Relaxed structures from a DFT study of these cases:
- (diisopropylamino)silane adsorbed on a full inhibitor layer of aniline (bound by aniline → C6H6N* + ½ H2; 2.6 per nm²) on bare Mo(110)
- the reaction SiH3(NiPr2) → SiH2(NiPr2)* + H* (SiH3(NiPr2) = (diisopropylamino)silane) at a full inhibitor layer of aniline (bound by aniline → C6H6N* + ½ H2; 2.6 per nm²) on bare Mo(110)
- the reaction [C6H5N]H* + SiH3(NiPr2) → [C6H5N]SiH3* + HNiPr2 (SiH3(NiPr2) = (diisopropylamino)silane) at a full inhibitor layer of aniline (bound by aniline → C6H6N* + ½ H2; 2.6 per nm²) on bare Mo(110)
- the reaction SiH3(NiPr2) → SiH3* + NiPr2* (SiH3(NiPr2) = (diisopropylamino)silane) at a full inhibitor layer of aniline (bound by aniline → C6H6N* + ½ H2; 2.6 per nm²) on bare Mo(110)
- (diisopropylamino)silane adsorbed on a full inhibitor layer of aniline (bound by aniline → C6H6N* + ½ H2; 2.6 per nm²), less one molecule per cell, on bare Mo(110)
- the reaction SiH3(NiPr2) → SiH2(NiPr2)* + H* (SiH3(NiPr2) = (diisopropylamino)silane) at a full inhibitor layer of aniline (bound by aniline → C6H6N* + ½ H2; 2.6 per nm²), less one molecule per cell, on bare Mo(110)

They can include metastable forms and reference structures, such as a clean host or a free molecule. Learned potentials proposed many of the starting structures, and made any amorphous part.

A slab (C30H41Mo88N5Si), relaxed in r2SCAN+rVV10 with the first 44 atoms held:
165
Lattice="12.9631 0 0 -6.1003 11.8623 0 0 0 27.5" pbc="T T F"
Mo 6.482 0 6
Mo 9.15 0.539 6
Mo 11.819 1.078 6
Mo 1.525 1.618 6
Mo 4.194 2.157 6
Mo 6.863 2.696 6
Mo 9.532 3.235 6
Mo -0.762 3.774 6
Mo 1.906 4.314 6
Mo 4.575 4.853 6
Mo 7.244 5.392 6
Mo -3.05 5.931 6
Mo -0.381 6.47 6
Mo 2.288 7.01 6
Mo 4.957 7.549 6
Mo 7.625 8.088 6
Mo -2.669 8.627 6
Mo 0 9.166 6
Mo 2.669 9.706 6
Mo 5.338 10.245 6
Mo -4.957 10.784 6
Mo -2.288 11.323 6
Mo 0 0 8.223
Mo 2.669 0.539 8.223
Mo 5.338 1.078 8.223
Mo 8.007 1.618 8.223
Mo 10.676 2.157 8.223
Mo 0.381 2.696 8.223
Mo 3.05 3.235 8.223
Mo 5.719 3.774 8.223
Mo 8.388 4.314 8.223
Mo -1.906 4.853 8.223
Mo 0.763 5.392 8.223
Mo 3.431 5.931 8.223
Mo 6.1 6.47 8.223
Mo 8.769 7.01 8.223
Mo -1.525 7.549 8.223
Mo 1.144 8.088 8.223
Mo 3.813 8.627 8.223
Mo 6.482 9.166 8.223
Mo -3.813 9.706 8.223
Mo -1.144 10.245 8.223
Mo 1.525 10.784 8.223
Mo 4.194 11.323 8.223
Mo 11.821 1.065 10.439
Mo 1.515 1.599 10.377
Mo 6.867 2.68 10.438
Mo 9.537 3.233 10.439
Mo 4.588 4.856 10.429
Mo 2.289 6.996 10.44
Mo 4.947 7.53 10.378
Mo -2.666 8.611 10.44
Mo 0.004 9.163 10.439
Mo -4.944 10.786 10.43
Mo 6.474 0.042 10.462
Mo 9.174 0.539 10.515
Mo 4.187 2.156 10.476
Mo -0.791 3.8 10.458
Mo 1.916 4.309 10.473
Mo 7.233 5.408 10.456
Mo -3.058 5.974 10.464
Mo -0.358 6.47 10.516
Mo 7.618 8.087 10.477
Mo 2.64 9.731 10.457
Mo 5.347 10.241 10.473
Mo -2.3 11.339 10.455
Mo 0.496 2.658 12.543
Mo 8.46 4.295 12.535
Mo 3.928 8.588 12.545
Mo -1.073 10.227 12.533
Mo 2.708 0.549 12.605
Mo 3.029 3.254 12.574
Mo 5.642 3.764 12.63
Mo -1.857 4.833 12.606
Mo 3.438 5.922 12.639
Mo 6.142 6.479 12.608
Mo 6.461 9.184 12.574
Mo -3.891 9.695 12.631
Mo 1.574 10.764 12.604
Mo -6.093 11.852 12.642
Mo 7.985 1.694 12.737
Mo 10.755 2.136 12.712
Mo -1.549 7.627 12.743
Mo 1.222 8.069 12.712
Mo 5.331 1.03 12.79
Mo 0.708 5.446 12.76
Mo 8.761 6.962 12.797
Mo 4.14 11.376 12.758
N 7.35 5.889 14.346
N -2.177 11.823 14.332
N -0.698 4.612 14.395
N 2.731 10.547 14.393
C 7.076 4.468 14.486
C -2.456 10.404 14.483
C -0.633 3.186 14.566
C 2.795 9.121 14.564
C 0.785 1.15 14.728
C 0.685 2.604 14.713
C 8.167 3.525 14.697
C 4.209 7.084 14.721
C 4.114 8.54 14.711
C -1.367 9.459 14.694
C 11.282 0.938 14.796
C 6.572 1.624 14.831
C 5.48 2.589 14.789
C 5.741 4.008 14.79
C 1.743 6.877 14.8
C -2.971 7.566 14.845
C -4.059 8.537 14.81
C -3.79 9.952 14.794
C 12.598 0.313 14.868
C 7.925 2.119 14.934
C 11.153 2.384 14.852
C 3.058 6.251 14.863
C -1.614 8.055 14.94
C 1.617 8.322 14.854
H 1.737 0.759 15.074
H 9.095 3.957 15.054
H 5.16 6.689 15.066
H -0.439 9.891 15.052
H 3.943 0.428 15.243
H 4.531 2.299 15.231
H 1.464 3.199 15.182
H -0.916 5.125 15.249
H 7.948 8.257 15.243
H 4.888 9.13 15.198
H -4.496 10.628 15.249
H 2.508 11.059 15.247
H 10.481 0.373 15.264
H 6.379 0.668 15.309
H 5.034 4.679 15.254
H 0.943 6.313 15.271
H 7.37 6.353 15.258
H -3.164 6.608 15.318
H 10.355 2.824 15.434
H 3.142 5.318 15.407
H 0.821 8.766 15.434
H 6.582 11.242 15.415
H 8.631 1.568 15.545
H -0.908 7.505 15.552
H 3.408 3.464 16.641
H -2.906 11.404 17.138
H 6.026 3.266 17.413
H 1.949 4.018 17.483
C 2.941 3.583 17.621
H -0.514 11.375 17.594
H 2.213 1.589 17.692
H 6.831 1.756 17.828
Si -1.856 11.732 18.134
C 6.366 2.651 18.248
H 3.538 4.299 18.192
C 2.838 2.232 18.324
N 4.145 1.561 18.417
H 7.13 3.203 18.801
C 5.203 2.273 19.16
H -2.079 10.849 19.319
H 4.758 3.198 19.539
H 1.151 2.81 19.562
C 2.141 2.365 19.679
H 6.179 0.551 20.061
H 2.025 1.387 20.151
C 5.69 1.48 20.371
H 2.713 3.004 20.356
H 6.422 2.057 20.938
H 4.861 1.221 21.032

A slab (C30H41Mo88N5Si), relaxed in r2SCAN+rVV10 with the first 44 atoms held:
165
Lattice="12.9631 0 0 -6.1003 11.8623 0 0 0 27.5" pbc="T T F"
Mo 6.482 0 6
Mo 9.15 0.539 6
Mo 11.819 1.078 6
Mo 1.525 1.618 6
Mo 4.194 2.157 6
Mo 6.863 2.696 6
Mo 9.532 3.235 6
Mo -0.762 3.774 6
Mo 1.906 4.314 6
Mo 4.575 4.853 6
Mo 7.244 5.392 6
Mo -3.05 5.931 6
Mo -0.381 6.47 6
Mo 2.288 7.01 6
Mo 4.957 7.549 6
Mo 7.625 8.088 6
Mo -2.669 8.627 6
Mo 0 9.166 6
Mo 2.669 9.706 6
Mo 5.338 10.245 6
Mo -4.957 10.784 6
Mo -2.288 11.323 6
Mo 0 0 8.223
Mo 2.669 0.539 8.223
Mo 5.338 1.078 8.223
Mo 8.007 1.618 8.223
Mo 10.676 2.157 8.223
Mo 0.381 2.696 8.223
Mo 3.05 3.235 8.223
Mo 5.719 3.774 8.223
Mo 8.388 4.314 8.223
Mo -1.906 4.853 8.223
Mo 0.763 5.392 8.223
Mo 3.431 5.931 8.223
Mo 6.1 6.47 8.223
Mo 8.769 7.01 8.223
Mo -1.525 7.549 8.223
Mo 1.144 8.088 8.223
Mo 3.813 8.627 8.223
Mo 6.482 9.166 8.223
Mo -3.813 9.706 8.223
Mo -1.144 10.245 8.223
Mo 1.525 10.784 8.223
Mo 4.194 11.323 8.223
Mo 11.823 1.066 10.439
Mo 1.515 1.599 10.376
Mo 6.867 2.68 10.437
Mo 9.539 3.233 10.439
Mo 4.586 4.856 10.428
Mo 2.291 6.997 10.44
Mo 4.947 7.53 10.375
Mo -2.665 8.612 10.439
Mo 0.007 9.163 10.439
Mo -4.946 10.786 10.428
Mo 6.475 0.043 10.459
Mo 9.174 0.539 10.515
Mo 4.188 2.156 10.475
Mo -0.791 3.8 10.458
Mo 1.915 4.308 10.472
Mo 7.233 5.408 10.456
Mo -3.058 5.975 10.461
Mo -0.359 6.471 10.517
Mo 7.619 8.087 10.476
Mo 2.64 9.73 10.458
Mo 5.346 10.239 10.472
Mo -2.299 11.339 10.455
Mo 0.498 2.655 12.548
Mo 8.463 4.293 12.532
Mo 3.93 8.586 12.548
Mo -1.068 10.225 12.531
Mo 2.707 0.552 12.606
Mo 3.028 3.253 12.573
Mo 5.64 3.766 12.63
Mo -1.858 4.833 12.606
Mo 3.438 5.921 12.639
Mo 6.14 6.483 12.61
Mo 6.46 9.184 12.573
Mo -3.894 9.697 12.63
Mo 1.574 10.764 12.604
Mo -6.093 11.851 12.641
Mo 7.984 1.694 12.735
Mo 10.755 2.133 12.713
Mo -1.55 7.627 12.741
Mo 1.223 8.065 12.714
Mo 5.33 1.032 12.788
Mo 0.708 5.445 12.761
Mo 8.76 6.963 12.795
Mo 4.14 11.375 12.758
N 7.352 5.883 14.341
N -2.176 11.818 14.328
N -0.704 4.608 14.397
N 2.725 10.543 14.395
C 7.076 4.461 14.482
C -2.456 10.399 14.482
C -0.637 3.181 14.567
C 2.793 9.116 14.564
C 0.785 1.148 14.725
C 0.681 2.603 14.718
C 8.167 3.518 14.693
C 4.213 7.084 14.718
C 4.114 8.539 14.713
C -1.367 9.454 14.692
C 11.283 0.929 14.79
C 6.573 1.619 14.829
C 5.478 2.584 14.786
C 5.741 4.004 14.788
C 1.746 6.869 14.796
C -2.969 7.562 14.846
C -4.059 8.531 14.808
C -3.791 9.947 14.792
C 12.601 0.308 14.862
C 7.925 2.114 14.935
C 11.149 2.376 14.85
C 3.064 6.247 14.859
C -1.613 8.052 14.941
C 1.616 8.314 14.853
H 9.097 3.95 15.047
H -0.437 9.885 15.045
H 1.74 0.759 15.068
H 5.165 6.69 15.059
H 3.956 0.422 15.238
H 4.532 2.294 15.233
H 1.456 3.198 15.194
H 7.949 8.252 15.243
H 4.885 9.131 15.202
H -4.497 10.624 15.246
H 2.499 11.053 15.25
H 10.484 0.361 15.26
H 6.379 0.663 15.306
H 5.037 4.676 15.256
H -0.926 5.119 15.252
H 0.949 6.301 15.269
H 7.386 6.343 15.254
H -3.161 6.604 15.318
H 10.353 2.81 15.439
H 3.152 5.311 15.398
H 0.821 8.753 15.439
H 6.587 11.235 15.406
H 8.633 1.563 15.545
H -0.904 7.501 15.55
H 3.4 3.471 16.612
H -3.006 11.447 17.123
H 6.077 3.168 17.399
H 1.977 4.091 17.468
C 2.955 3.621 17.597
H -0.623 11.333 17.613
H 2.162 1.653 17.701
H 6.801 1.629 17.854
H 3.587 4.322 18.148
Si -1.959 11.739 18.132
C 6.374 2.553 18.249
C 2.814 2.283 18.319
N 4.1 1.573 18.407
H 7.157 3.077 18.804
C 5.181 2.251 19.151
H -2.233 10.87 19.317
H 4.775 3.204 19.5
H 1.16 2.931 19.565
C 2.136 2.455 19.679
H 6.06 0.505 20.106
H 1.992 1.488 20.164
H 2.735 3.083 20.343
C 5.611 1.463 20.387
H 4.761 1.259 21.039
H 6.361 2.017 20.955

A slab (C30H41Mo88N5Si), relaxed in r2SCAN+rVV10 with the first 44 atoms held:
165
Lattice="12.9631 0 0 -6.1003 11.8623 0 0 0 27.5" pbc="T T F"
Mo 6.482 0 6
Mo 9.15 0.539 6
Mo 11.819 1.078 6
Mo 1.525 1.618 6
Mo 4.194 2.157 6
Mo 6.863 2.696 6
Mo 9.532 3.235 6
Mo -0.762 3.774 6
Mo 1.906 4.314 6
Mo 4.575 4.853 6
Mo 7.244 5.392 6
Mo -3.05 5.931 6
Mo -0.381 6.47 6
Mo 2.288 7.01 6
Mo 4.957 7.549 6
Mo 7.625 8.088 6
Mo -2.669 8.627 6
Mo 0 9.166 6
Mo 2.669 9.706 6
Mo 5.338 10.245 6
Mo -4.957 10.784 6
Mo -2.288 11.323 6
Mo 0 0 8.223
Mo 2.669 0.539 8.223
Mo 5.338 1.078 8.223
Mo 8.007 1.618 8.223
Mo 10.676 2.157 8.223
Mo 0.381 2.696 8.223
Mo 3.05 3.235 8.223
Mo 5.719 3.774 8.223
Mo 8.388 4.314 8.223
Mo -1.906 4.853 8.223
Mo 0.763 5.392 8.223
Mo 3.431 5.931 8.223
Mo 6.1 6.47 8.223
Mo 8.769 7.01 8.223
Mo -1.525 7.549 8.223
Mo 1.144 8.088 8.223
Mo 3.813 8.627 8.223
Mo 6.482 9.166 8.223
Mo -3.813 9.706 8.223
Mo -1.144 10.245 8.223
Mo 1.525 10.784 8.223
Mo 4.194 11.323 8.223
Mo 11.818 1.063 10.429
Mo 1.511 1.598 10.364
Mo 6.867 2.69 10.43
Mo 9.54 3.235 10.438
Mo 4.584 4.857 10.443
Mo 4.944 7.525 10.384
Mo 0.007 9.15 10.426
Mo -4.946 10.789 10.426
Mo 6.463 0.029 10.483
Mo 9.168 0.542 10.514
Mo 4.187 2.144 10.471
Mo -0.789 3.801 10.454
Mo 1.922 4.313 10.478
Mo 7.235 5.411 10.457
Mo -3.056 5.972 10.463
Mo -0.359 6.47 10.511
Mo 2.297 6.992 10.459
Mo 7.613 8.081 10.467
Mo -2.66 8.612 10.462
Mo 2.635 9.729 10.456
Mo 5.341 10.245 10.462
Mo -2.296 11.325 10.466
Mo 0.48 2.627 12.525
Mo 8.469 4.303 12.536
Mo 3.924 8.607 12.536
Mo 2.697 0.539 12.625
Mo 3.035 3.196 12.56
Mo 5.666 3.782 12.638
Mo -1.853 4.817 12.608
Mo 6.155 6.482 12.607
Mo 6.457 9.188 12.571
Mo -3.959 9.639 12.612
Mo -1.11 10.271 12.624
Mo 1.557 10.76 12.601
Mo 6.866 11.85 12.634
Mo 7.994 1.709 12.73
Mo 10.758 2.126 12.712
Mo 3.447 5.946 12.716
Mo -1.537 7.606 12.73
Mo 1.21 8.092 12.725
Mo 5.39 1.099 12.781
Mo 0.69 5.451 12.753
Mo 8.782 6.96 12.816
Mo 4.135 11.389 12.75
H 2.337 4.666 13.547
N -2.022 11.68 14.004
N -0.69 4.602 14.397
N 7.375 5.912 14.355
N 2.75 10.615 14.38
C 7.099 4.489 14.496
C -0.614 3.176 14.567
C 2.848 9.199 14.572
C -2.321 10.446 14.593
C 0.808 1.141 14.691
C 0.706 2.595 14.691
C 8.188 3.54 14.695
C 4.18 8.65 14.714
C 11.311 0.924 14.798
C 6.582 1.653 14.83
C 5.493 2.621 14.804
C 5.765 4.036 14.805
C 1.842 6.944 14.834
C 4.3 7.209 14.815
C -3.968 8.584 14.824
C -1.273 9.505 14.821
C -3.7 10.004 14.76
C 12.629 0.299 14.859
C 7.939 2.133 14.93
C 11.177 2.37 14.855
C -2.885 7.611 14.856
C 1.684 8.382 14.864
H 1.775 0.759 15.018
C 3.176 6.369 14.952
C -1.519 8.087 14.961
H 9.12 3.964 15.053
H 5.263 6.83 15.138
H 4.959 9.279 15.141
H -0.31 9.924 15.08
H 4.539 2.308 15.213
H 1.495 3.182 15.156
H -4.399 10.676 15.234
H 2.538 11.139 15.228
H 10.517 0.359 15.278
H 6.366 0.699 15.296
H 5.058 4.713 15.259
H -0.908 5.112 15.253
H 1.051 6.357 15.294
H 7.388 6.376 15.268
H -3.089 6.652 15.322
H 8.049 8.306 15.281
H 10.379 2.808 15.438
H 6.628 11.23 15.408
H 8.642 1.576 15.54
H 3.276 5.427 15.479
H -0.821 7.494 15.543
H 0.893 8.809 15.463
H 3.28 0.499 16.657
H 1.002 11.48 16.815
H 7.254 2.497 17.512
H 3.55 2.763 17.523
H -1.227 10.844 17.621
Si 3.62 1.314 17.849
H 1.073 9.984 17.765
C 0.879 11.058 17.814
H 5.882 3.535 17.889
N 5.221 0.891 18.314
C 6.658 2.903 18.33
C -0.536 11.322 18.329
H 1.638 11.5 18.463
H 2.558 1.06 18.87
H 7.295 3.536 18.953
C 6.037 1.781 19.158
H 6.854 1.175 19.561
H -0.555 9.595 19.647
C -0.748 10.669 19.697
H 4.445 2.993 20.01
H -1.773 10.819 20.042
C 5.257 2.341 20.348
H -0.072 11.093 20.444
H 4.821 1.54 20.946
H 5.908 2.939 20.989

A slab (C30H41Mo88N5Si), relaxed in r2SCAN+rVV10 with the first 44 atoms held:
165
Lattice="12.9631 0 0 -6.1003 11.8623 0 0 0 27.5" pbc="T T F"
Mo 6.482 0 6
Mo 9.15 0.539 6
Mo 11.819 1.078 6
Mo 1.525 1.618 6
Mo 4.194 2.157 6
Mo 6.863 2.696 6
Mo 9.532 3.235 6
Mo -0.762 3.774 6
Mo 1.906 4.314 6
Mo 4.575 4.853 6
Mo 7.244 5.392 6
Mo -3.05 5.931 6
Mo -0.381 6.47 6
Mo 2.288 7.01 6
Mo 4.957 7.549 6
Mo 7.625 8.088 6
Mo -2.669 8.627 6
Mo 0 9.166 6
Mo 2.669 9.706 6
Mo 5.338 10.245 6
Mo -4.957 10.784 6
Mo -2.288 11.323 6
Mo 0 0 8.223
Mo 2.669 0.539 8.223
Mo 5.338 1.078 8.223
Mo 8.007 1.618 8.223
Mo 10.676 2.157 8.223
Mo 0.381 2.696 8.223
Mo 3.05 3.235 8.223
Mo 5.719 3.774 8.223
Mo 8.388 4.314 8.223
Mo -1.906 4.853 8.223
Mo 0.763 5.392 8.223
Mo 3.431 5.931 8.223
Mo 6.1 6.47 8.223
Mo 8.769 7.01 8.223
Mo -1.525 7.549 8.223
Mo 1.144 8.088 8.223
Mo 3.813 8.627 8.223
Mo 6.482 9.166 8.223
Mo -3.813 9.706 8.223
Mo -1.144 10.245 8.223
Mo 1.525 10.784 8.223
Mo 4.194 11.323 8.223
Mo 11.816 1.063 10.434
Mo 1.512 1.596 10.36
Mo 6.867 2.695 10.444
Mo 9.543 3.232 10.432
Mo -0.79 3.803 10.448
Mo 4.588 4.862 10.442
Mo 2.295 7.001 10.44
Mo 4.947 7.523 10.385
Mo 0.007 9.153 10.427
Mo -4.944 10.791 10.425
Mo 6.46 0.022 10.478
Mo 9.172 0.536 10.499
Mo 4.191 2.155 10.488
Mo 1.916 4.313 10.466
Mo 7.235 5.409 10.475
Mo -3.061 5.966 10.471
Mo -0.359 6.471 10.505
Mo 7.613 8.08 10.469
Mo -2.661 8.613 10.463
Mo 2.638 9.731 10.456
Mo 5.347 10.245 10.463
Mo -2.292 11.33 10.47
Mo 0.483 2.648 12.501
Mo 2.997 3.222 12.544
Mo 3.932 8.599 12.54
Mo 2.708 0.547 12.635
Mo 8.478 4.295 12.567
Mo -1.852 4.825 12.608
Mo 6.173 6.499 12.624
Mo 6.461 9.196 12.574
Mo -3.95 9.651 12.613
Mo -1.117 10.282 12.632
Mo 1.571 10.756 12.607
Mo -6.086 11.858 12.638
Mo 8.013 1.672 12.673
Mo 10.761 2.131 12.711
Mo 5.689 3.776 12.695
Mo 0.714 5.45 12.729
Mo 3.413 5.959 12.689
Mo -1.542 7.616 12.725
Mo 1.207 8.087 12.699
Mo 5.414 1.111 12.793
Mo 8.781 6.982 12.825
Mo 4.148 11.373 12.755
H 4.046 4.406 13.551
N -1.996 11.706 14.018
N -0.64 4.626 14.377
N 7.389 5.977 14.387
N 2.764 10.587 14.39
C -0.554 3.203 14.55
C 7.182 4.55 14.564
C 2.845 9.165 14.571
C -2.299 10.475 14.611
C 0.858 1.162 14.66
C 0.771 2.622 14.658
C 4.258 7.137 14.745
C 4.165 8.592 14.711
C 11.361 0.957 14.813
C 6.777 1.69 14.824
C 5.651 2.608 14.836
C 8.309 3.671 14.763
C 1.802 6.916 14.826
C 1.668 8.358 14.844
C -3.949 8.611 14.828
C -1.253 9.532 14.835
C -3.679 10.03 14.761
C 12.674 0.33 14.858
C 8.112 2.236 14.888
C 11.239 2.402 14.851
C 5.872 4.031 14.862
C 3.112 6.308 14.917
C -2.869 7.637 14.862
H 1.823 0.776 14.988
C -1.504 8.112 14.955
H 1.566 3.204 15.125
H 5.212 6.743 15.081
H -0.29 9.949 15.095
H 9.21 4.126 15.159
H -0.846 5.137 15.236
H 4.945 9.19 15.18
H -4.384 10.701 15.225
H 2.552 11.105 15.243
H 10.566 0.394 15.296
H 6.623 0.723 15.288
H 4.717 2.252 15.254
H 5.141 4.674 15.329
H 0.994 6.347 15.277
H 7.375 6.467 15.284
H -3.072 6.681 15.333
H 8.067 8.339 15.284
H 8.844 1.664 15.445
H 10.449 2.859 15.429
H 0.879 8.793 15.437
H 6.674 11.259 15.403
H 3.2 5.372 15.456
H -0.801 7.507 15.517
H 3.225 0.706 16.592
H 0.792 11.344 16.878
H 3.687 2.957 17.405
H 7.378 2.234 17.55
H -1.502 10.927 17.658
Si 3.593 1.519 17.777
H 6.133 3.454 17.799
H 0.695 9.858 17.838
C 0.609 10.946 17.877
N 5.118 0.946 18.323
C 6.802 2.758 18.313
C -0.78 11.352 18.367
H 1.397 11.314 18.539
H 2.466 1.411 18.754
H 7.487 3.342 18.933
C 6.005 1.772 19.161
H 6.717 1.09 19.635
H -0.979 9.672 19.733
C -1.072 10.76 19.747
H 4.538 3.209 19.869
H -2.084 11.014 20.069
C 5.249 2.487 20.28
H -0.372 11.142 20.493
H 4.695 1.777 20.896
H 5.939 3.04 20.922

A slab (C30H41Mo88N5Si), relaxed in r2SCAN+rVV10 with the first 44 atoms held:
165
Lattice="12.9631 0 0 -6.1003 11.8623 0 0 0 27.5" pbc="T T F"
Mo 6.482 0 6
Mo 9.15 0.539 6
Mo 11.819 1.078 6
Mo 1.525 1.618 6
Mo 4.194 2.157 6
Mo 6.863 2.696 6
Mo 9.532 3.235 6
Mo -0.762 3.774 6
Mo 1.906 4.314 6
Mo 4.575 4.853 6
Mo 7.244 5.392 6
Mo -3.05 5.931 6
Mo -0.381 6.47 6
Mo 2.288 7.01 6
Mo 4.957 7.549 6
Mo 7.625 8.088 6
Mo -2.669 8.627 6
Mo 0 9.166 6
Mo 2.669 9.706 6
Mo 5.338 10.245 6
Mo -4.957 10.784 6
Mo -2.288 11.323 6
Mo 0 0 8.223
Mo 2.669 0.539 8.223
Mo 5.338 1.078 8.223
Mo 8.007 1.618 8.223
Mo 10.676 2.157 8.223
Mo 0.381 2.696 8.223
Mo 3.05 3.235 8.223
Mo 5.719 3.774 8.223
Mo 8.388 4.314 8.223
Mo -1.906 4.853 8.223
Mo 0.763 5.392 8.223
Mo 3.431 5.931 8.223
Mo 6.1 6.47 8.223
Mo 8.769 7.01 8.223
Mo -1.525 7.549 8.223
Mo 1.144 8.088 8.223
Mo 3.813 8.627 8.223
Mo 6.482 9.166 8.223
Mo -3.813 9.706 8.223
Mo -1.144 10.245 8.223
Mo 1.525 10.784 8.223
Mo 4.194 11.323 8.223
Mo 11.819 1.065 10.438
Mo 1.514 1.6 10.378
Mo 6.868 2.681 10.438
Mo 9.533 3.239 10.441
Mo 4.592 4.859 10.426
Mo 2.291 6.995 10.441
Mo 4.958 7.526 10.389
Mo -2.668 8.605 10.44
Mo 0.008 9.163 10.431
Mo -4.947 10.789 10.424
Mo 6.475 0.038 10.46
Mo 9.172 0.54 10.514
Mo 4.187 2.155 10.471
Mo -0.791 3.801 10.459
Mo 1.915 4.307 10.468
Mo 7.234 5.411 10.471
Mo -3.063 5.969 10.462
Mo -0.355 6.465 10.505
Mo 7.62 8.085 10.488
Mo 2.643 9.73 10.46
Mo 5.347 10.24 10.472
Mo -2.3 11.341 10.452
Mo 0.492 2.664 12.547
Mo 8.461 4.306 12.544
Mo -1.075 10.228 12.53
Mo 2.7 0.557 12.599
Mo 3.025 3.258 12.566
Mo 5.638 3.767 12.617
Mo -1.862 4.842 12.609
Mo 3.436 5.922 12.616
Mo 3.932 8.581 12.556
Mo 6.461 9.182 12.577
Mo -3.877 9.712 12.625
Mo 1.566 10.773 12.611
Mo 6.864 11.855 12.637
Mo 7.976 1.695 12.733
Mo 10.747 2.139 12.704
Mo 6.166 6.473 12.653
Mo -1.549 7.614 12.704
Mo 1.212 8.074 12.697
Mo 5.32 1.038 12.791
Mo 0.711 5.451 12.766
Mo 8.763 6.979 12.817
Mo 4.135 11.369 12.754
N 3.915 0.034 14.339
N -0.711 4.618 14.399
N 2.732 10.55 14.388
C 7.029 4.459 14.509
C -2.432 10.478 14.491
C -0.652 3.19 14.564
N 7.262 5.897 14.556
C 2.775 9.123 14.559
C 0.762 1.153 14.732
C 0.664 2.607 14.719
C 8.129 3.518 14.697
C 4.123 7.05 14.705
C 4.074 8.508 14.721
C -1.33 9.573 14.726
C 11.26 0.941 14.768
C 6.556 1.602 14.836
C 11.131 2.388 14.839
C 5.453 2.551 14.778
C 5.697 3.968 14.776
C 2.954 6.238 14.843
C 1.658 6.903 14.801
C -2.882 7.632 14.799
C 1.581 8.35 14.839
C -3.991 8.579 14.762
C -3.763 9.999 14.776
C 12.575 0.316 14.859
C 7.901 2.109 14.93
C -1.543 8.155 14.908
H 5.054 6.621 15.046
H 1.711 0.762 15.08
H 9.056 3.955 15.053
H -0.419 10.03 15.094
H 10.452 0.38 15.231
H 3.905 0.506 15.246
H 4.499 2.269 15.212
H 1.438 3.199 15.203
H 4.975 4.621 15.24
H 8.021 8.296 15.188
H 4.865 9.066 15.217
H 6.377 0.639 15.302
H -0.93 5.127 15.256
H 0.846 6.373 15.29
H -3.048 6.676 15.282
H -4.482 10.647 15.253
H 2.639 11.067 15.268
H 10.331 2.823 15.424
H 3.026 5.306 15.396
H 0.785 8.824 15.39
H 6.555 11.241 15.404
H 8.616 1.546 15.521
H -0.835 7.597 15.508
Si 7.196 6.383 16.244
H 6.586 7.73 16.425
H 0.934 10.653 16.84
H 8.532 6.406 16.899
H 6.359 5.429 17.016
H 2.736 8.834 17.23
H 4.193 10.741 17.167
H 10.953 1.083 17.337
N 3.492 11.41 17.471
H 8.721 2.093 17.721
H 7.019 0.238 17.85
C 1.09 11.023 17.857
C 10.308 0.665 18.117
C 2.769 9.195 18.262
C 2.508 10.694 18.313
H 0.347 10.554 18.507
C 9.344 1.76 18.553
H 3.751 8.953 18.677
H 2.015 8.647 18.83
H 9.903 2.619 18.929
H 5.826 11.331 18.932
C 11.21 0.222 19.27
H 8.686 1.421 19.357
H 2.613 11.019 19.356
H 11.776 1.069 19.665
H 4.533 11.66 20.096
